Relaxed structures from a DFT study of bis(N,N'-diisopropylacetamidinato)cobalt adsorbed on hydroxylated α-Al2O3(0001), with 15.3 bridging OH per nm²

They can include metastable forms and reference structures, such as a clean host or a free molecule. Learned potentials proposed many of the starting structures, and made any amorphous part.

A slab (Al49C16CoH55N4O84, net moment 3 μB), relaxed in r2SCAN+rVV10 with the first 35 atoms held:
209
Lattice="12.5758 0 0 -6.2879 10.891 0 0 0 31" pbc="T T F"
Al 0.001 0 5
Al 8.085 1.556 5
Al 3.594 3.112 5
Al -0.897 4.668 5
Al 7.187 6.224 5
Al 2.696 7.78 5
Al -1.796 9.335 5
O 11.002 0.59 5.137
O 1.299 1.069 5.137
O 3.871 1.453 5.137
O 6.511 2.146 5.137
O 9.383 2.625 5.137
O -0.621 3.009 5.137
O 2.019 3.702 5.137
O 4.892 4.181 5.137
O 7.464 4.565 5.137
O -2.472 5.258 5.137
O 0.401 5.737 5.137
O 2.972 6.121 5.137
O 5.612 6.814 5.137
O -4.091 7.293 5.137
O -1.519 7.677 5.137
O 1.121 8.369 5.137
O 3.994 8.848 5.137
O 6.565 9.233 5.137
O -3.37 9.925 5.137
O -0.498 10.404 5.137
O 2.074 10.789 5.137
Al 5.391 1.038 6.002
Al 0.899 2.594 6.002
Al 8.984 4.149 6.002
Al 4.492 5.705 6.002
Al 0.001 7.261 6.002
Al -4.49 8.817 6.002
Al 3.594 10.373 6.002
Al 2.695 0.519 6.28
Al 10.78 2.075 6.281
Al 6.289 3.631 6.281
Al 1.797 5.187 6.282
Al -2.694 6.742 6.281
Al 5.39 8.298 6.281
Al 0.899 9.854 6.28
O 4.275 0.066 7.279
O 6.789 0.559 7.277
O 9.598 0.932 7.279
O -0.216 1.622 7.282
O 2.297 2.115 7.279
O 5.106 2.489 7.279
O 7.869 3.177 7.28
O 10.383 3.67 7.279
O 0.615 4.045 7.28
O 3.376 4.732 7.282
O 5.89 5.226 7.278
O 8.699 5.6 7.279
O -1.114 6.288 7.28
O 1.398 6.783 7.277
O 4.208 7.155 7.28
O 6.969 7.845 7.281
O -3.093 8.338 7.277
O -0.283 8.713 7.277
O 2.479 9.401 7.279
O 4.992 9.894 7.279
O -4.775 10.269 7.279
Al 8.087 1.554 8.15
Al -1.795 9.334 8.147
Al 0.001 -0.001 8.151
Al 3.594 3.11 8.151
Al -0.896 4.668 8.153
Al 7.187 6.221 8.151
Al 2.695 7.778 8.153
Al 5.388 1.038 8.609
Al 0.896 2.596 8.613
Al 8.983 4.149 8.611
Al 4.485 5.707 8.613
Al -0.002 7.261 8.612
Al -4.495 8.816 8.611
Al 3.591 10.372 8.612
O 8.36 0.119 9.463
O 11.186 0.479 9.469
O 1.112 0.966 9.468
O 3.869 1.676 9.462
O 6.697 2.033 9.464
O 9.197 2.518 9.465
O -0.62 3.232 9.468
O 2.201 3.586 9.477
O 4.708 4.076 9.465
O 7.464 4.787 9.464
O -2.288 5.145 9.467
O 0.214 5.633 9.468
O 2.964 6.343 9.463
O 5.796 6.697 9.471
O 8.296 7.186 9.464
O -1.523 7.9 9.458
O 1.304 8.259 9.465
O 3.806 8.743 9.464
O 6.564 9.456 9.466
O -3.189 9.816 9.465
O -0.687 10.301 9.463
Al 2.694 0.517 10.377
Al 10.78 2.074 10.387
Al 6.293 3.628 10.377
Al 1.794 5.187 10.404
Al -2.694 6.739 10.384
Al 5.389 8.297 10.387
Al 0.897 9.85 10.385
Al 12.553 0.02 10.724
Al 8.063 1.571 10.721
Al 3.575 3.134 10.72
Al -0.917 4.687 10.725
Al 7.164 6.245 10.725
Al 2.67 7.795 10.725
Al -1.821 9.351 10.716
O 6.937 0.442 11.608
H 4.838 0.587 11.634
O 9.603 1.096 11.569
O -0.424 1.541 11.635
O 2.468 1.993 11.631
O 5.122 2.649 11.556
O 7.667 3.095 11.629
O -2.052 3.553 11.6
H 8.429 3.7 11.643
O 0.619 4.227 11.592
O 3.175 4.657 11.615
O 6.057 5.102 11.632
H 3.909 5.294 11.634
O 8.706 5.767 11.57
O -1.324 6.21 11.629
O 1.545 6.675 11.616
O 4.219 7.313 11.55
O 6.762 7.765 11.633
O -2.955 8.222 11.591
O -0.281 8.881 11.559
O 2.275 9.321 11.629
O 5.136 9.779 11.605
H 3.027 9.938 11.641
O -4.768 10.441 11.573
O -2.214 10.875 11.632
H 0.319 2.167 11.663
H -0.567 6.822 11.65
H 7.516 8.379 11.654
H 7.329 0.147 12.434
H 2.931 1.635 12.394
H -1.671 3.276 12.436
H 6.529 4.779 12.405
H -2.578 7.951 12.432
H 5.505 9.49 12.443
H 9.769 1.357 12.474
H 5.316 2.887 12.461
H 0.772 4.567 12.479
H 8.883 6.031 12.472
H 1.87 6.452 12.495
H 4.375 7.549 12.464
H -0.131 9.149 12.465
H -4.623 10.731 12.473
H 1.199 2.922 13.872
H 3.429 3.149 13.906
H 4.665 4.419 13.896
H 3.646 8.69 13.911
H -0.916 4.327 13.985
H -1.243 7.764 13.989
H 4.971 6.521 14.093
H -2.255 9.23 14.118
H 0.893 9.365 14.161
H -0.276 10.716 14.257
C 3.842 3.986 14.464
H -1.122 2.661 14.599
C 2.788 5.022 14.697
C -1.734 8.454 14.685
C 0.892 3.442 14.792
C -0.622 3.619 14.763
N 1.48 4.773 14.813
C 4.219 8.412 14.801
H 5.197 8.899 14.769
C 0.275 9.968 14.836
N 3.039 6.318 14.882
C 4.367 6.898 14.935
H -2.465 7.878 15.257
H 4.23 3.622 15.419
H 0.957 10.483 15.515
C -0.68 9.06 15.61
H -0.965 4.03 15.718
H 3.671 8.799 15.665
Co 1.299 6.486 15.836
H 0.773 1.622 15.964
H 2.36 2.394 16.032
C 1.288 2.586 15.996
C 5.098 6.564 16.235
N 0.072 8.002 16.24
H 6.082 7.038 16.259
H 5.236 5.49 16.359
H -1.195 9.668 16.366
H 1.001 3.096 16.919
H 4.514 6.932 17.083
C 0.099 7.743 17.54
N 0.915 6.725 17.803
H 2.395 4.601 18.322
H -1.754 8.439 18.358
H -0.421 9.573 18.523
H -0.165 4.39 18.632
C -0.684 8.514 18.563
H 3.219 6.021 18.973
C 2.38 5.342 19.126
C 1.061 6.103 19.1
C -0.112 5.167 19.398
H -1.06 5.708 19.389
H -0.5 8.151 19.57
H 1.101 6.87 19.888
H 2.516 4.825 20.077
H 0.001 4.686 20.373

A slab (Al49C16CoH55N4O84, net moment 3 μB), relaxed in r2SCAN+rVV10 with the first 35 atoms held:
209
Lattice="12.5758 0 0 -6.2879 10.891 0 0 0 31" pbc="T T F"
Al 0.001 0 5
Al 8.085 1.556 5
Al 3.594 3.112 5
Al -0.897 4.668 5
Al 7.187 6.224 5
Al 2.696 7.78 5
Al -1.796 9.335 5
O 11.002 0.59 5.137
O 1.299 1.069 5.137
O 3.871 1.453 5.137
O 6.511 2.146 5.137
O 9.383 2.625 5.137
O -0.621 3.009 5.137
O 2.019 3.702 5.137
O 4.892 4.181 5.137
O 7.464 4.565 5.137
O -2.472 5.258 5.137
O 0.401 5.737 5.137
O 2.972 6.121 5.137
O 5.612 6.814 5.137
O -4.091 7.293 5.137
O -1.519 7.677 5.137
O 1.121 8.369 5.137
O 3.994 8.848 5.137
O 6.565 9.233 5.137
O -3.37 9.925 5.137
O -0.498 10.404 5.137
O 2.074 10.789 5.137
Al 5.391 1.038 6.002
Al 0.899 2.594 6.002
Al 8.984 4.149 6.002
Al 4.492 5.705 6.002
Al 0.001 7.261 6.002
Al -4.49 8.817 6.002
Al 3.594 10.373 6.002
Al 2.696 0.519 6.28
Al 10.78 2.075 6.281
Al 6.289 3.632 6.281
Al 1.797 5.187 6.282
Al -2.694 6.742 6.281
Al 5.39 8.298 6.281
Al 0.899 9.854 6.28
O 4.275 0.066 7.279
O 6.789 0.56 7.276
O 9.599 0.933 7.278
O -0.216 1.621 7.281
O 2.297 2.116 7.279
O 5.106 2.49 7.278
O 7.869 3.178 7.28
O 10.383 3.671 7.279
O 0.615 4.045 7.28
O 3.376 4.733 7.283
O 5.89 5.227 7.278
O 8.699 5.601 7.279
O -1.114 6.288 7.282
O 1.399 6.782 7.278
O 4.207 7.155 7.281
O 6.969 7.845 7.282
O -3.093 8.338 7.278
O -0.283 8.712 7.277
O 2.479 9.4 7.28
O 4.993 9.894 7.278
O -4.775 10.268 7.279
Al 0.001 -0.001 8.15
Al 8.087 1.555 8.149
Al -1.793 9.333 8.147
Al 3.594 3.111 8.151
Al -0.896 4.666 8.155
Al 7.187 6.221 8.152
Al 2.694 7.778 8.154
Al 5.389 1.039 8.607
Al 0.897 2.597 8.613
Al 8.982 4.151 8.611
Al 4.484 5.708 8.614
Al -0.001 7.258 8.613
Al -4.494 8.816 8.611
Al 3.591 10.371 8.61
O 8.361 0.121 9.461
O 11.186 0.477 9.467
O 1.113 0.965 9.466
O 3.871 1.677 9.46
O 6.697 2.034 9.464
O 9.196 2.519 9.463
O -0.621 3.231 9.465
O 2.2 3.586 9.479
O 4.708 4.077 9.465
O 7.463 4.789 9.463
O -2.288 5.145 9.468
O 0.214 5.63 9.472
O 2.965 6.343 9.47
O 5.795 6.699 9.473
O 8.297 7.188 9.466
O -1.521 7.9 9.46
O 1.305 8.258 9.463
O 3.807 8.743 9.466
O 6.565 9.456 9.466
O -3.188 9.813 9.466
O -0.686 10.302 9.46
Al 2.697 0.517 10.374
Al 10.778 2.073 10.382
Al 6.293 3.63 10.379
Al 1.792 5.185 10.415
Al -2.693 6.739 10.387
Al 5.389 8.298 10.388
Al 0.9 9.852 10.377
Al 12.555 0.021 10.722
Al 8.062 1.574 10.72
Al 3.577 3.135 10.719
Al -0.918 4.684 10.729
Al 7.165 6.246 10.725
Al 2.669 7.793 10.726
Al -1.818 9.351 10.716
O 6.938 0.444 11.61
H 4.84 0.588 11.635
O 9.603 1.097 11.568
O -0.423 1.543 11.625
O 2.473 1.989 11.627
H 0.315 2.176 11.642
O 5.123 2.652 11.557
O 7.666 3.097 11.627
O 10.521 3.551 11.599
H 8.426 3.705 11.645
O 0.614 4.217 11.595
O 3.174 4.656 11.618
O 6.053 5.106 11.628
H 3.909 5.292 11.64
O 8.706 5.77 11.57
O -1.321 6.21 11.629
O 1.541 6.675 11.617
H -0.558 6.814 11.649
O 4.218 7.323 11.564
O 6.765 7.768 11.633
O -2.942 8.222 11.605
O -0.271 8.888 11.553
O 2.275 9.326 11.62
O 5.142 9.781 11.613
H 3.029 9.94 11.638
O -4.766 10.441 11.572
O -2.212 10.876 11.627
H 7.52 8.381 11.652
H 7.342 0.151 12.43
H 2.944 1.626 12.383
H -1.669 3.258 12.428
H 6.508 4.793 12.415
H -2.545 7.934 12.431
H 5.535 9.486 12.438
H 9.766 1.369 12.471
H 5.317 2.897 12.461
H 0.756 4.49 12.508
H 8.866 6.041 12.474
H 1.835 6.451 12.508
H 4.37 7.589 12.47
H -0.118 9.172 12.453
H -4.616 10.732 12.471
H 1.184 2.52 13.693
H 2.924 8.522 13.83
H 3.504 3.078 13.888
H 4.508 4.534 13.941
H -0.757 8.156 13.976
H -2.343 6.197 14.108
H -2.142 9.264 14.15
H -1.07 3.632 14.159
H 4.473 6.572 14.255
H -3.741 7.271 14.409
H -1.008 1.882 14.508
C 3.749 3.961 14.473
C 0.897 2.91 14.68
C 2.522 4.791 14.684
C -1.382 8.697 14.693
C -0.623 2.863 14.793
N 1.279 4.312 14.763
C 3.403 8.358 14.798
N 2.531 6.111 14.888
C -2.919 6.719 14.88
H 4.297 8.984 14.862
C 3.749 6.89 15.022
H -0.744 9.397 15.237
H 4.157 3.643 15.436
H -3.347 5.969 15.548
C -1.987 7.667 15.64
H 2.705 8.687 15.574
H 1.08 1.021 15.719
H 2.594 1.924 15.665
C 1.513 2.024 15.764
H -0.93 3.085 15.82
Co 0.762 5.915 15.821
N -0.905 6.926 16.245
C 4.398 6.703 16.394
H -2.57 8.191 16.409
H 5.31 7.3 16.477
H 4.654 5.659 16.581
H 1.298 2.442 16.751
H 3.701 7.026 17.171
C -0.855 6.563 17.521
N 0.247 5.862 17.774
H 2.293 4.264 18.249
H -2.87 6.48 18.243
H -0.073 3.249 18.43
C -1.911 6.916 18.528
H -2.048 7.998 18.566
C 0.538 5.227 19.041
H 2.618 5.821 19.014
C 2.026 4.909 19.09
C -0.293 3.957 19.233
H -1.362 4.173 19.201
H -1.654 6.565 19.524
H 0.314 5.916 19.87
H 2.288 4.397 20.018
H -0.067 3.477 20.189

A slab (Al49C16CoH55N4O84, net moment 3 μB), relaxed in r2SCAN+rVV10 with the first 35 atoms held:
209
Lattice="12.5758 0 0 -6.2879 10.891 0 0 0 31" pbc="T T F"
Al 0.001 0 5
Al 8.085 1.556 5
Al 3.594 3.112 5
Al -0.897 4.668 5
Al 7.187 6.224 5
Al 2.696 7.78 5
Al -1.796 9.335 5
O 11.002 0.59 5.137
O 1.299 1.069 5.137
O 3.871 1.453 5.137
O 6.511 2.146 5.137
O 9.383 2.625 5.137
O -0.621 3.009 5.137
O 2.019 3.702 5.137
O 4.892 4.181 5.137
O 7.464 4.565 5.137
O -2.472 5.258 5.137
O 0.401 5.737 5.137
O 2.972 6.121 5.137
O 5.612 6.814 5.137
O -4.091 7.293 5.137
O -1.519 7.677 5.137
O 1.121 8.369 5.137
O 3.994 8.848 5.137
O 6.565 9.233 5.137
O -3.37 9.925 5.137
O -0.498 10.404 5.137
O 2.074 10.789 5.137
Al 5.391 1.038 6.002
Al 0.899 2.594 6.002
Al 8.984 4.149 6.002
Al 4.492 5.705 6.002
Al 0.001 7.261 6.002
Al -4.49 8.817 6.002
Al 3.594 10.373 6.002
Al 2.696 0.52 6.28
Al 10.78 2.075 6.281
Al 6.289 3.631 6.281
Al 1.797 5.186 6.282
Al -2.694 6.742 6.281
Al 5.39 8.299 6.28
Al 0.899 9.854 6.281
O 4.276 0.066 7.28
O 6.789 0.56 7.279
O 9.598 0.933 7.279
O -0.217 1.622 7.279
O 2.297 2.116 7.278
O 5.107 2.489 7.279
O 7.868 3.177 7.282
O 10.381 3.671 7.28
O 0.614 4.044 7.279
O 3.377 4.733 7.28
O 5.891 5.226 7.278
O 8.7 5.6 7.28
O -1.115 6.288 7.283
O 1.398 6.782 7.279
O 4.207 7.156 7.279
O 6.97 7.845 7.279
O -3.092 8.338 7.277
O -0.283 8.712 7.278
O 2.479 9.4 7.28
O 4.991 9.894 7.277
O -4.775 10.268 7.278
Al 0 0 8.149
Al 7.187 6.223 8.148
Al -1.794 9.334 8.148
Al 8.087 1.554 8.152
Al 3.594 3.111 8.152
Al -0.896 4.665 8.155
Al 2.696 7.777 8.152
Al 5.388 1.04 8.611
Al 0.896 2.595 8.613
Al 8.98 4.149 8.612
Al 4.486 5.706 8.613
Al -0.001 7.258 8.612
Al -4.495 8.819 8.609
Al 3.591 10.373 8.611
O 8.36 0.121 9.463
O 11.185 0.476 9.467
O 1.112 0.962 9.46
O 3.869 1.677 9.461
O 6.695 2.035 9.471
O 9.197 2.522 9.47
O -0.625 3.23 9.464
O 2.202 3.591 9.47
O 4.705 4.077 9.466
O 7.462 4.789 9.466
O -2.293 5.142 9.477
O 0.212 5.627 9.468
O 2.969 6.343 9.465
O 5.795 6.701 9.466
O 8.299 7.191 9.463
O -1.519 7.902 9.463
O 1.304 8.26 9.466
O 3.806 8.744 9.467
O 6.56 9.453 9.459
O -3.184 9.813 9.464
O -0.682 10.302 9.466
Al 2.694 0.518 10.382
Al 10.782 2.071 10.389
Al 6.287 3.63 10.389
Al 1.794 5.183 10.403
Al -2.694 6.743 10.381
Al 5.389 8.296 10.388
Al 0.901 9.854 10.385
Al 12.556 0.016 10.717
Al 8.064 1.578 10.723
Al 3.57 3.132 10.722
Al -0.919 4.681 10.73
Al 7.161 6.244 10.714
Al 2.673 7.798 10.722
Al -1.817 9.36 10.716
O 6.944 0.444 11.619
H 4.82 0.61 11.641
O 9.604 1.098 11.563
O -0.417 1.534 11.624
O 2.441 1.996 11.598
O 5.114 2.656 11.564
O 7.666 3.1 11.636
O -2.028 3.546 11.634
O 0.619 4.218 11.58
O 3.172 4.651 11.634
O 6.04 5.112 11.61
O 8.7 5.782 11.577
O -1.312 6.223 11.614
O 1.536 6.675 11.59
H -0.55 6.828 11.607
O 4.213 7.321 11.568
O 6.764 7.764 11.627
O -2.938 8.228 11.616
H 7.51 8.389 11.643
O -0.279 8.884 11.574
O 2.273 9.32 11.632
O 5.142 9.778 11.611
O -4.765 10.424 11.551
O -2.215 10.879 11.624
H 0.336 2.149 11.657
H 8.42 3.713 11.652
H 3.922 5.269 11.655
H 3.028 9.933 11.651
H 7.366 0.151 12.431
H 2.815 1.711 12.436
H -1.591 3.235 12.436
H 6.436 4.826 12.436
H 1.881 6.405 12.444
H -2.51 7.944 12.427
H 5.536 9.491 12.439
H 9.771 1.349 12.471
H 5.264 2.913 12.473
H 0.75 4.397 12.516
H 8.804 6.143 12.458
H 4.376 7.57 12.478
H -0.118 9.177 12.471
H -4.597 10.665 12.462
H 11.158 0.722 13.88
H 9.436 4.633 13.918
H -2.112 6.072 13.865
H 0.05 6.666 13.866
H 1.642 0.844 14.104
H 3.466 2.798 14.144
H 2.374 5.634 14.108
H -3.237 10.631 14.055
H 4.738 1.549 14.219
H 9.482 2.577 14.19
C -2.407 5.218 14.472
H 2.289 7.34 14.626
H 9.691 0.156 14.718
C 2.36 0.277 14.71
C 10.561 0.814 14.791
C 4.044 2.151 14.813
C -1.202 4.387 14.784
C 0.413 6.259 14.822
C 1.938 6.327 14.835
N 0.042 4.858 14.914
C 10.143 2.265 15.016
N -1.232 3.075 15.011
H -4.503 10.451 15.299
H -2.87 5.567 15.399
H 4.62 2.801 15.476
H 11.177 0.48 15.631
C 3.095 1.261 15.617
H 2.311 6.025 15.819
Co 0.529 3.222 15.944
H 0.216 8.137 15.89
H -1.24 7.139 15.954
C -0.15 7.11 15.962
H 3.69 0.688 16.341
H 8.472 1.774 16.317
N 2.111 2.07 16.295
C 9.362 2.41 16.321
H 9.045 3.441 16.484
H 0.173 6.698 16.922
H 9.997 2.113 17.159
C 2.099 2.357 17.59
N 1.058 3.128 17.89
H 4.117 2.221 18.291
H 3.165 0.766 18.545
H -0.888 4.818 18.465
C 3.125 1.857 18.565
H 1.532 5.679 18.657
H -1.296 3.238 19.138
C 0.814 3.715 19.189
C -0.655 4.111 19.266
H 2.77 4.652 19.382
C 1.715 4.928 19.429
H 2.907 2.177 19.581
H 1.005 2.977 19.983
H -0.887 4.581 20.223
H 1.52 5.38 20.405

A slab (Al49C16CoH55N4O84, net moment 3 μB), relaxed in r2SCAN+rVV10 with the first 35 atoms held:
209
Lattice="12.5758 0 0 -6.2879 10.891 0 0 0 31" pbc="T T F"
Al 0.001 0 5
Al 8.085 1.556 5
Al 3.594 3.112 5
Al -0.897 4.668 5
Al 7.187 6.224 5
Al 2.696 7.78 5
Al -1.796 9.335 5
O 11.002 0.59 5.137
O 1.299 1.069 5.137
O 3.871 1.453 5.137
O 6.511 2.146 5.137
O 9.383 2.625 5.137
O -0.621 3.009 5.137
O 2.019 3.702 5.137
O 4.892 4.181 5.137
O 7.464 4.565 5.137
O -2.472 5.258 5.137
O 0.401 5.737 5.137
O 2.972 6.121 5.137
O 5.612 6.814 5.137
O -4.091 7.293 5.137
O -1.519 7.677 5.137
O 1.121 8.369 5.137
O 3.994 8.848 5.137
O 6.565 9.233 5.137
O -3.37 9.925 5.137
O -0.498 10.404 5.137
O 2.074 10.789 5.137
Al 5.391 1.038 6.002
Al 0.899 2.594 6.002
Al 8.984 4.149 6.002
Al 4.492 5.705 6.002
Al 0.001 7.261 6.002
Al -4.49 8.817 6.002
Al 3.594 10.373 6.002
Al 2.695 0.519 6.28
Al 10.78 2.075 6.281
Al 6.289 3.631 6.281
Al 1.797 5.187 6.282
Al -2.694 6.742 6.281
Al 5.39 8.298 6.281
Al 0.899 9.854 6.28
O 4.275 0.066 7.279
O 6.789 0.559 7.277
O 9.598 0.932 7.279
O -0.216 1.622 7.282
O 2.297 2.115 7.279
O 5.106 2.489 7.279
O 7.869 3.177 7.28
O 10.383 3.67 7.279
O 0.615 4.045 7.28
O 3.376 4.732 7.282
O 5.89 5.226 7.278
O 8.699 5.6 7.279
O -1.114 6.288 7.28
O 1.398 6.783 7.277
O 4.207 7.155 7.28
O 6.969 7.845 7.281
O -3.093 8.338 7.277
O -0.283 8.713 7.277
O 2.479 9.4 7.28
O 4.992 9.894 7.279
O -4.775 10.268 7.279
Al 8.087 1.554 8.15
Al -1.795 9.333 8.147
Al 0.001 -0.001 8.151
Al 3.594 3.11 8.151
Al -0.896 4.667 8.153
Al 7.187 6.221 8.151
Al 2.695 7.778 8.153
Al 5.388 1.038 8.609
Al 0.896 2.596 8.613
Al 8.983 4.149 8.611
Al 4.485 5.707 8.613
Al -0.002 7.26 8.612
Al -4.495 8.816 8.611
Al 3.591 10.372 8.612
O 8.36 0.118 9.463
O 11.186 0.478 9.469
O 1.111 0.966 9.468
O 3.869 1.676 9.462
O 6.697 2.032 9.464
O 9.197 2.518 9.465
O -0.62 3.232 9.468
O 2.201 3.586 9.476
O 4.708 4.076 9.465
O 7.464 4.787 9.464
O -2.287 5.145 9.466
O 0.214 5.633 9.468
O 2.964 6.343 9.463
O 5.796 6.697 9.471
O 8.296 7.186 9.464
O -1.523 7.899 9.458
O 1.304 8.258 9.466
O 3.806 8.743 9.465
O 6.564 9.456 9.466
O -3.189 9.815 9.465
O -0.687 10.3 9.463
Al 2.694 0.517 10.377
Al 10.78 2.074 10.387
Al 6.293 3.628 10.377
Al 1.794 5.187 10.404
Al -2.694 6.739 10.383
Al 5.389 8.296 10.387
Al 0.897 9.849 10.385
Al 12.553 0.02 10.724
Al 8.063 1.57 10.721
Al 3.576 3.134 10.72
Al -0.917 4.687 10.725
Al 7.164 6.245 10.725
Al 2.67 7.795 10.725
Al -1.821 9.351 10.715
O 6.937 0.441 11.609
H 4.837 0.587 11.634
O 9.604 1.096 11.569
O -0.424 1.541 11.635
O 2.468 1.992 11.63
O 5.123 2.648 11.555
O 7.667 3.094 11.628
O -2.052 3.553 11.6
H 8.429 3.699 11.642
O 0.619 4.227 11.592
O 3.176 4.657 11.614
O 6.058 5.102 11.632
H 3.91 5.293 11.635
O 8.707 5.766 11.569
O -1.324 6.21 11.629
O 1.546 6.674 11.616
H -0.567 6.822 11.65
O 4.219 7.313 11.551
O 6.762 7.765 11.633
O -2.956 8.222 11.59
O -0.281 8.88 11.559
O 2.274 9.32 11.629
O 5.137 9.778 11.606
H 3.027 9.937 11.642
O -4.768 10.441 11.573
O -2.214 10.874 11.632
H 0.319 2.167 11.662
H 7.516 8.378 11.654
H 7.33 0.146 12.434
H 2.93 1.634 12.393
H -1.672 3.276 12.437
H 6.529 4.778 12.405
H -2.58 7.952 12.431
H 5.506 9.489 12.443
H 9.769 1.356 12.474
H 5.317 2.885 12.46
H 0.773 4.566 12.479
H 8.883 6.03 12.472
H 1.871 6.45 12.495
H 4.376 7.548 12.464
H -0.133 9.149 12.466
H -4.623 10.73 12.473
H 1.204 2.908 13.847
H 3.445 3.137 13.9
H 4.675 4.413 13.894
H 3.644 8.68 13.918
H -0.913 4.308 13.991
H -1.262 7.734 13.986
H 4.974 6.514 14.101
H -2.279 9.197 14.125
H 0.875 9.335 14.159
H -0.3 10.682 14.251
C 3.853 3.976 14.46
H -1.111 2.634 14.586
C 2.793 5.006 14.691
C -1.752 8.42 14.687
C 0.903 3.419 14.774
C -0.612 3.591 14.759
N 1.486 4.752 14.801
C 4.214 8.401 14.809
H 5.191 8.889 14.783
C 0.254 9.938 14.832
N 3.038 6.303 14.88
C 4.365 6.887 14.94
H -2.479 7.839 15.261
H 4.238 3.612 15.415
H 0.934 10.459 15.51
C -0.697 9.028 15.609
H -0.95 3.991 15.72
H 3.661 8.785 15.671
Co 1.296 6.463 15.828
H 0.794 1.588 15.928
H 2.381 2.358 15.992
C 1.309 2.551 15.966
C 5.089 6.551 16.244
N 0.063 7.973 16.235
H 6.07 7.031 16.278
H 5.233 5.477 16.363
H -1.21 9.635 16.367
H 1.03 3.051 16.898
H 4.497 6.911 17.09
C 0.06 7.686 17.531
N 0.884 6.674 17.792
H 2.392 4.569 18.305
H -1.824 8.335 18.313
C -0.762 8.422 18.549
H -0.515 9.485 18.538
H -0.17 4.305 18.558
H 3.176 5.993 18.995
C 2.347 5.296 19.121
C 1.014 6.031 19.081
C -0.147 5.069 19.338
H -1.104 5.593 19.32
H -0.599 8.039 19.553
H 1.024 6.785 19.883
H 2.475 4.765 20.066
H -0.044 4.572 20.306

The free adsorbate (C16CoH34N4, net moment 3 μB), relaxed in r2SCAN+rVV10:
55
C16CoH34N4
Co 0.09 0.239 -0.132
C -2.028 -2.351 -1.525
C -0.535 -2.652 -1.536
C -0.196 -3.744 -0.52
N 0.176 -1.428 -1.241
C 1.45 -1.195 -1.54
C 2.343 -2.114 -2.321
N 1.84 -0.018 -1.063
C 3.191 0.489 -1.139
C 3.991 0.077 0.098
C 3.138 2.006 -1.266
H -2.317 -1.957 -0.547
H -2.613 -3.251 -1.723
H -2.275 -1.599 -2.275
H -0.271 -3.014 -2.54
H -0.744 -4.666 -0.73
H 0.872 -3.97 -0.526
H -0.461 -3.403 0.483
H 3.203 -2.413 -1.719
H 1.819 -3.011 -2.644
H 2.731 -1.601 -3.203
H 3.696 0.086 -2.028
H 5.014 0.46 0.056
H 3.507 0.476 0.993
H 4.033 -1.009 0.197
H 2.611 2.426 -0.405
H 4.141 2.436 -1.301
H 2.596 2.299 -2.166
C -3.261 1.883 -1.266
C -2.067 2.635 -0.676
C -1.238 3.281 -1.779
N -1.22 1.734 0.073
C -1.347 1.489 1.372
C -2.324 2.199 2.264
N -0.491 0.549 1.763
C -0.431 -0.018 3.092
C -1.531 -1.059 3.298
C 0.945 -0.643 3.283
H -3.908 2.552 -1.839
H -2.901 1.093 -1.93
H -3.858 1.413 -0.482
H -2.448 3.43 -0.019
H -0.406 3.845 -1.357
H -0.823 2.505 -2.427
H -1.847 3.953 -2.388
H -2.245 1.869 3.296
H -2.15 3.276 2.228
H -3.346 2.028 1.921
H -0.551 0.773 3.848
H -1.478 -1.501 4.296
H -1.421 -1.856 2.559
H -2.522 -0.618 3.169
H 1.107 -1.413 2.525
H 1.728 0.108 3.171
H 1.036 -1.101 4.269
